Relaxed point defects in Mg3Al2Si3O12 (Ia-3d)

Each is one defect in a periodic cell, named by the atoms that it adds and removes. Nearby atoms may have rearranged, and its site needn't be the most stable one. Unless it was free, the lattice is the bulk crystal's, which may come from another functional.

One interstitial Na atom (Al8Mg12NaO48Si12, charge -1), loosely relaxed in r2SCAN:
81
Lattice="5.7245 5.7245 -5.7245 5.7245 5.7245 5.7245 5.7245 -5.7245 -5.7245" pbc="T T T"
O 11.138 0.313 -9.792
Si 10.47 -0.977 -8.991
O 12.482 2.409 -8.296
Na 10.383 1.317 -8.203
O 8.456 1.338 -7.671
Si 11.524 3.04 -7.104
O 7.843 3.561 -6.85
O 7.381 -0.474 -6.237
O 6.277 -3.945 -6.053
O 11.033 1.831 -6.127
O 12.144 4.078 -6.037
Si 8.596 -1.42 -5.773
Al 11.455 0.018 -5.799
Mg 14.344 4.3 -5.781
Mg 8.369 1.435 -5.698
Si 8.617 4.363 -5.705
O 6.299 1.763 -5.263
O 9.691 -0.329 -5.246
O 7.532 5.417 -5.094
O 13.202 6.228 -5.041
O 9.195 3.215 -4.685
O 8.034 -2.482 -4.647
O 13.716 2.408 -4.62
Mg 5.836 -2.664 -4.37
Mg 11.505 2.816 -4.286
Si 5.62 2.943 -4.201
O 11.838 0.595 -4.055
O 6.072 -0.577 -3.914
O 11.119 5.188 -3.945
O 14.566 4.598 -3.458
O 8.28 1.063 -3.443
O 8.984 6.862 -3.413
O 4.565 1.983 -3.248
O 6.956 3.264 -3.181
Al 8.573 -2.836 -2.886
Mg 10.021 -0.02 -2.909
Al 8.663 2.828 -2.858
Mg 7.273 5.638 -2.919
Si 10.065 5.763 -2.853
Mg 4.286 -0.009 -2.775
Si 7.171 0.028 -2.845
Mg 12.994 5.781 -2.807
Al 14.161 8.664 -2.759
O 10.365 2.244 -2.5
O 12.547 3.386 -2.49
O 4.565 -2.157 -2.316
O 8.187 -1.107 -2.27
O 9.03 4.608 -2.344
O 2.432 1.084 -2.217
O 5.407 5.113 -1.786
O 6.201 0.636 -1.687
O 11.091 6.372 -1.739
Mg 5.864 2.772 -1.426
Si 11.441 2.853 -1.426
Mg 11.528 8.507 -1.427
O 3.443 3.243 -1.152
O 9.06 8.214 -1.148
O 8.144 2.543 -1.003
O 7.485 6.071 -0.674
O 4.033 -0.311 -0.524
O 9.676 0.378 -0.54
O 10.834 3.978 -0.395
Si 8.562 7.131 -0.051
Mg 2.873 1.455 -0.012
Mg 8.606 4.315 0.022
Al 11.426 5.77 0.02
Al 5.779 0.086 0.074
Si 8.658 1.463 0.122
O 10.885 9.605 0.097
O 6.289 4.003 0.325
O 5.109 1.81 0.376
O 9.672 6.071 0.482
O 9.281 2.445 1.285
Si 5.651 2.964 1.397
O 8.212 4.667 2.214
O 4.536 3.549 2.43
O 6.734 2.46 2.457
Si 7.136 5.751 2.81
Al 8.564 8.499 2.852
O 6.027 5.269 3.88
Al 5.749 5.685 5.638

One interstitial Na atom (Al8Mg12NaO48Si12, atomic moments summing to 0.6 μB), loosely relaxed in r2SCAN:
81
Lattice="5.7245 5.7245 -5.7245 5.7245 5.7245 5.7245 5.7245 -5.7245 -5.7245" pbc="T T T"
O 11.168 0.3 -9.77
Si 10.462 -0.931 -8.972
O 12.495 2.397 -8.282
Na 10.411 1.335 -8.201
O 8.482 1.307 -7.705
Si 11.524 3.038 -7.101
O 7.846 3.533 -6.845
O 7.379 -0.498 -6.268
O 6.274 -3.937 -6.052
O 11.023 1.825 -6.124
O 12.138 4.08 -6.041
Si 8.594 -1.429 -5.78
Al 11.459 0.017 -5.779
Mg 14.275 4.318 -5.775
Mg 8.424 1.415 -5.736
Si 8.615 4.359 -5.709
O 9.684 -0.326 -5.255
O 6.345 1.716 -5.321
O 7.538 5.427 -5.101
O 13.202 6.208 -5.055
O 9.181 3.214 -4.678
O 8.037 -2.48 -4.642
O 13.695 2.412 -4.618
Mg 5.842 -2.64 -4.366
Si 5.715 2.825 -4.275
Mg 11.486 2.818 -4.282
O 11.825 0.581 -4.03
O 6.068 -0.568 -3.928
O 11.11 5.179 -3.948
O 14.604 4.559 -3.488
O 8.249 1.088 -3.442
O 8.992 6.876 -3.405
O 4.583 2.124 -3.275
O 12.454 8.168 -3.259
O 6.897 3.31 -3.212
Al 8.582 -2.822 -2.879
Mg 10.016 -0.005 -2.9
Al 8.647 2.841 -2.866
Mg 7.296 5.718 -2.903
Si 10.059 5.758 -2.857
Mg 4.279 -0.013 -2.785
Si 7.16 0.032 -2.849
Mg 12.98 5.779 -2.81
Al 14.163 8.647 -2.766
O 10.349 2.241 -2.494
O 12.533 3.388 -2.493
O 9.004 4.613 -2.353
O 4.575 -2.163 -2.33
O 8.179 -1.094 -2.267
O 2.456 1.073 -2.239
O 5.405 5.072 -1.785
O 6.159 0.643 -1.71
O 11.078 6.365 -1.74
Mg 5.873 2.766 -1.386
Si 11.427 2.854 -1.427
Mg 11.508 8.546 -1.439
O 3.441 3.232 -1.16
O 9.095 8.247 -1.124
O 8.118 2.53 -1.019
O 7.491 6.085 -0.672
O 4.031 -0.32 -0.529
O 9.689 0.355 -0.519
O 10.809 3.978 -0.4
Mg 2.895 1.455 0.005
Mg 8.6 4.314 0.033
Al 11.424 5.735 -0.009
Si 8.569 7.147 -0.042
Al 5.764 0.083 0.071
Si 8.656 1.454 0.111
O 6.292 4.004 0.332
O 10.912 9.612 0.257
O 5.109 1.811 0.381
O 9.684 6.099 0.514
O 9.28 2.435 1.27
Si 5.653 2.963 1.406
O 8.208 4.649 2.214
O 4.543 3.561 2.439
Si 7.137 5.731 2.821
Al 8.526 8.501 2.854
O 6.036 5.232 3.909
Al 5.772 5.716 5.647

One interstitial Na atom (Al16Mg24NaO96Si24, charge +1), relaxed in r2SCAN:
161
Lattice="0 0 -11.4489 0 11.4489 0 11.4489 0 0" pbc="T T T"
Si 8.585 7.161 -11.445
O 5.137 1.755 -11.091
O 6.304 3.969 -11.085
O 0.591 7.485 -11.058
O 10.848 9.667 -11.088
O 1.749 11.045 -10.965
O 7.485 0.391 -10.858
O 3.982 5.374 -10.891
O 9.697 6.111 -10.863
O 9.174 2.505 -10.342
O 2.375 3.27 -10.333
O 8.004 8.211 -10.334
O 3.442 8.959 -10.338
Na 1.431 1.432 -10.018
Si 5.722 2.866 -10.024
Mg 11.121 3.195 -10.016
Mg 5.744 8.567 -10.018
Si 11.445 8.589 -10.013
O 11.045 0.484 -9.702
O 0.357 5.139 -9.693
O 6.099 6.308 -9.702
O 5.351 10.87 -9.698
O 8.199 4.614 -9.174
O 2.472 6.827 -9.178
O 3.266 1.115 -9.071
O 8.938 10.328 -9.146
O 6.826 2.271 -8.978
O 10.342 8.007 -8.951
O 4.644 3.464 -8.949
O 1.108 9.173 -8.945
Al 8.549 2.861 -8.567
Si 1.426 5.723 -8.582
Mg 4.306 5.744 -8.578
Si 7.15 5.726 -8.592
Mg 9.988 5.797 -8.558
Al 2.883 8.55 -8.588
Al 8.573 8.588 -8.576
Si 4.313 11.435 -8.569
Mg 7.155 11.43 -8.568
Si 9.998 11.431 -8.572
Al 2.914 2.915 -8.535
Mg 1.431 11.119 -8.257
O 1.113 2.379 -8.183
O 10.297 3.463 -8.172
O 4.621 7.977 -8.204
O 6.82 9.164 -8.208
O 8.96 1.112 -8.008
O 2.5 4.645 -7.984
O 8.209 6.833 -8.013
O 3.276 10.298 -7.989
O 5.374 0.559 -7.466
O 6.101 5.156 -7.477
O 0.364 6.305 -7.479
O 11.035 10.851 -7.436
Mg 5.744 2.87 -7.143
Si 11.433 2.881 -7.136
Mg 11.427 8.51 -7.127
Si 5.723 8.576 -7.148
O 3.464 2.501 -6.805
O 7.977 3.245 -6.829
O 2.275 8.2 -6.835
O 9.16 8.948 -6.82
O 1.755 0.359 -6.311
O 9.682 5.364 -6.299
O 3.972 6.102 -6.294
O 7.491 11.07 -6.302
O 10.869 1.751 -6.097
O 0.558 3.983 -6.075
O 6.315 7.472 -6.099
O 5.151 9.682 -6.085
Al 11.428 0.001 -5.688
Si 2.866 1.426 -5.727
Mg 8.567 1.431 -5.705
Mg 2.871 4.306 -5.705
Si 8.575 4.301 -5.726
Al 5.725 5.725 -5.724
Al 11.439 5.723 -5.71
Si 2.858 7.15 -5.723
Mg 8.568 7.156 -5.705
Si 8.588 10.011 -5.713
Al 5.738 11.438 -5.726
Mg 2.884 9.989 -5.647
O 6.307 1.747 -5.349
O 5.156 3.972 -5.347
O 10.875 7.478 -5.347
O 0.587 9.698 -5.337
O 3.969 0.364 -5.145
O 7.472 5.35 -5.134
O 1.747 6.1 -5.142
O 9.691 11.066 -5.115
O 2.271 2.472 -4.622
O 9.164 3.242 -4.629
O 3.436 8.209 -4.616
O 7.996 8.962 -4.609
Si 5.726 2.858 -4.299
Mg 11.432 2.88 -4.293
Si 0.004 8.586 -4.288
Mg 5.744 8.568 -4.294
O 0.391 0.592 -3.965
O 11.069 5.148 -3.958
O 5.35 6.315 -3.977
O 6.103 10.876 -3.97
O 3.245 4.62 -3.472
O 8.961 6.84 -3.453
O 8.212 1.115 -3.445
O 2.498 10.341 -3.443
O 4.614 2.277 -3.249
O 6.834 3.436 -3.24
O 1.115 8.004 -3.238
O 10.339 9.156 -3.239
Si 7.161 0.005 -2.864
Al 2.862 2.882 -2.899
Al 8.589 2.874 -2.876
Mg 1.431 5.742 -2.881
Si 4.301 5.723 -2.874
Mg 7.156 5.743 -2.881
Si 10.01 5.736 -2.861
Al 2.873 8.572 -2.861
Al 8.586 8.587 -2.862
Si 1.437 11.445 -2.861
Mg 4.323 11.421 -2.935
Mg 10.006 11.441 -2.882
O 10.329 2.304 -2.511
O 1.112 3.442 -2.491
O 6.839 7.996 -2.488
O 4.629 9.162 -2.501
O 2.505 1.107 -2.277
O 8.948 4.63 -2.288
O 3.242 6.82 -2.286
O 8.21 10.34 -2.293
O 6.112 0.587 -1.752
O 5.363 5.15 -1.768
O 11.066 6.334 -1.758
O 0.363 10.847 -1.783
Mg 5.802 2.884 -1.461
Si 11.432 2.877 -1.451
Si 5.736 8.589 -1.439
Mg 11.441 8.567 -1.444
O 3.458 3.275 -1.15
O 8.008 2.498 -1.107
O 9.156 8.21 -1.11
O 2.304 8.937 -1.121
O 9.668 0.363 -0.602
O 1.751 5.353 -0.58
O 7.477 6.102 -0.574
O 4.014 11.035 -0.6
O 0.488 1.746 -0.407
O 10.853 4.012 -0.413
O 5.147 7.491 -0.38
O 6.334 9.691 -0.383
Mg 3.19 1.429 -0.332
Al 11.398 11.397 -0.053
Si 8.59 1.437 -0.004
Si 2.88 4.313 -0.015
Mg 8.509 4.323 -0.021
Al 5.722 5.738 -0.011
Al 0 5.762 -0.02
Mg 2.88 7.155 -0.018
Si 2.878 9.998 -0.019
Mg 8.567 10.005 -0.008
Al 5.762 11.429 0.001
